Relaxed surfaces of Nb2V5MnB4Si (P4/mcc)

Miller indices refer to the conventional cell with roughly a = 5.8 Å, c = 17.2 Å. A slab's termination, or an adsorbate's site, needn't be the most stable one. Unless it was free, the lattice is the bulk crystal's, which may come from another functional.

A (001) slab (32 B, 8 Mn, 16 Nb, 8 Si and 40 V atoms), relaxed in r2SCAN with the first 60 atoms held:
104
Lattice="8.194 0 0 0 8.194 0 0 0 32.0785" pbc="T T F"
Nb 2.021 0.583 11.715
Nb 7.611 2.021 11.715
Nb 4.68 2.076 11.715
Nb 2.076 3.514 11.715
Nb 6.118 4.68 11.715
Nb 3.514 6.118 11.715
Nb 0.583 6.173 11.715
Nb 6.173 7.611 11.715
V 4.097 0 13.39
B 6.152 1.118 13.394
B 1.118 2.042 13.394
B 2.979 2.055 13.394
B 6.139 2.979 13.394
V 0 4.097 13.39
B 2.055 5.215 13.394
B 5.215 6.139 13.394
B 7.076 6.152 13.394
B 2.042 7.076 13.394
Mn 0 0 13.491
Mn 4.097 4.097 13.491
V 2.047 0.643 14.839
V 4.74 2.05 14.839
V 7.551 2.047 14.839
V 2.05 3.454 14.839
V 6.144 4.74 14.839
V 0.643 6.147 14.839
V 3.454 6.144 14.839
V 6.147 7.551 14.839
Si 0 0 16.039
Si 4.097 0 16.039
Si 0 4.097 16.039
Si 4.097 4.097 16.039
V 6.147 0.643 17.239
V 0.643 2.047 17.239
V 3.454 2.05 17.239
V 6.144 3.454 17.239
V 2.05 4.74 17.239
V 4.74 6.144 17.239
V 7.551 6.147 17.239
V 2.047 7.551 17.239
Mn 0 0 18.587
Mn 4.097 4.097 18.587
V 4.097 0 18.688
B 2.042 1.118 18.685
B 7.076 2.042 18.685
B 5.215 2.055 18.685
B 2.055 2.979 18.685
V 0 4.097 18.688
B 6.139 5.215 18.685
B 2.979 6.139 18.685
B 1.118 6.152 18.685
B 6.152 7.076 18.685
Nb 6.173 0.583 20.364
Nb 0.583 2.021 20.364
Nb 3.514 2.076 20.364
Nb 6.118 3.514 20.364
Nb 2.076 4.68 20.364
Nb 4.68 6.118 20.364
Nb 7.611 6.173 20.364
Nb 2.021 7.611 20.364
Si 4.097 0 7.427
Si 0 4.097 7.427
V 2.038 0.571 8.637
V 7.623 2.038 8.637
V 4.668 2.059 8.637
V 2.059 3.526 8.637
V 6.135 4.668 8.637
V 3.526 6.135 8.637
V 0.571 6.156 8.637
V 6.156 7.623 8.637
Mn 0 0 9.91
Mn 4.097 4.097 9.91
B 6.149 1.137 10.024
B 1.137 2.045 10.024
B 2.96 2.052 10.024
B 6.142 2.96 10.024
B 2.052 5.234 10.024
B 5.234 6.142 10.024
B 7.057 6.149 10.024
B 2.045 7.057 10.024
V 4.097 0 10.061
V 0 4.097 10.061
V 4.097 0 22.023
V 0 4.097 22.023
B 2.031 1.136 22.058
B 7.058 2.031 22.058
B 5.233 2.066 22.058
B 2.066 2.961 22.058
B 6.128 5.233 22.058
B 2.961 6.128 22.058
B 1.136 6.163 22.058
B 6.163 7.058 22.058
Mn 0 0 22.162
Mn 4.097 4.097 22.162
V 6.116 0.578 23.456
V 3.519 2.019 23.456
V 0.578 2.078 23.456
V 6.175 3.519 23.456
V 2.019 4.675 23.456
V 7.616 6.116 23.456
V 4.675 6.175 23.456
V 2.078 7.616 23.456
Si 0 0 24.686
Si 4.097 4.097 24.686

A (001) slab (32 B, 8 Mn, 16 Nb, 8 Si and 40 V atoms), relaxed in r2SCAN with the first 52 atoms held:
104
Lattice="8.194 0 0 0 8.194 0 0 0 30.8785" pbc="T T F"
Nb 2.021 0.583 11.715
Nb 7.611 2.021 11.715
Nb 4.68 2.076 11.715
Nb 2.076 3.514 11.715
Nb 6.118 4.68 11.715
Nb 3.514 6.118 11.715
Nb 0.583 6.173 11.715
Nb 6.173 7.611 11.715
V 4.097 0 13.39
B 6.152 1.118 13.394
B 1.118 2.042 13.394
B 2.979 2.055 13.394
B 6.139 2.979 13.394
V 0 4.097 13.39
B 2.055 5.215 13.394
B 5.215 6.139 13.394
B 7.076 6.152 13.394
B 2.042 7.076 13.394
Mn 0 0 13.491
Mn 4.097 4.097 13.491
V 2.047 0.643 14.839
V 4.74 2.05 14.839
V 7.551 2.047 14.839
V 2.05 3.454 14.839
V 6.144 4.74 14.839
V 0.643 6.147 14.839
V 3.454 6.144 14.839
V 6.147 7.551 14.839
Si 0 0 16.039
Si 4.097 0 16.039
Si 0 4.097 16.039
Si 4.097 4.097 16.039
V 6.147 0.643 17.239
V 0.643 2.047 17.239
V 3.454 2.05 17.239
V 6.144 3.454 17.239
V 2.05 4.74 17.239
V 4.74 6.144 17.239
V 7.551 6.147 17.239
V 2.047 7.551 17.239
Mn 0 0 18.587
Mn 4.097 4.097 18.587
V 4.097 0 18.688
B 2.042 1.118 18.685
B 7.076 2.042 18.685
B 5.215 2.055 18.685
B 2.055 2.979 18.685
V 0 4.097 18.688
B 6.139 5.215 18.685
B 2.979 6.139 18.685
B 1.118 6.152 18.685
B 6.152 7.076 18.685
Si 0 0 7.431
Si 4.097 0 7.426
Si 0 4.097 7.426
Si 4.097 4.097 7.431
V 2.055 0.561 8.616
V 4.658 2.042 8.616
V 7.633 2.055 8.616
V 2.042 3.536 8.616
V 6.152 4.658 8.616
V 0.561 6.139 8.616
V 3.536 6.152 8.616
V 6.139 7.633 8.616
Mn 0 0 9.982
B 6.156 1.139 10.017
B 1.139 2.038 10.017
B 2.958 2.059 10.017
B 6.135 2.958 10.017
Mn 4.097 4.097 9.982
B 2.059 5.236 10.017
B 5.236 6.135 10.017
B 7.055 6.156 10.017
B 2.038 7.055 10.017
V 4.097 0 10.08
V 0 4.097 10.08
Nb 6.174 0.577 20.363
Nb 0.577 2.02 20.363
Nb 3.52 2.077 20.363
Nb 6.117 3.52 20.363
Nb 2.077 4.674 20.363
Nb 4.674 6.117 20.363
Nb 7.617 6.174 20.363
Nb 2.02 7.617 20.363
V 4.097 0 22.02
V 0 4.097 22.02
B 2.038 1.14 22.053
B 7.054 2.038 22.053
B 5.237 2.059 22.053
B 2.059 2.957 22.053
B 6.135 5.237 22.053
B 2.957 6.135 22.053
B 1.14 6.156 22.053
B 6.156 7.054 22.053
Mn 0 0 22.201
Mn 4.097 4.097 22.201
V 6.123 0.574 23.456
V 3.523 2.026 23.456
V 0.574 2.071 23.456
V 6.168 3.523 23.456
V 2.026 4.671 23.456
V 7.62 6.123 23.456
V 4.671 6.168 23.456
V 2.071 7.62 23.456
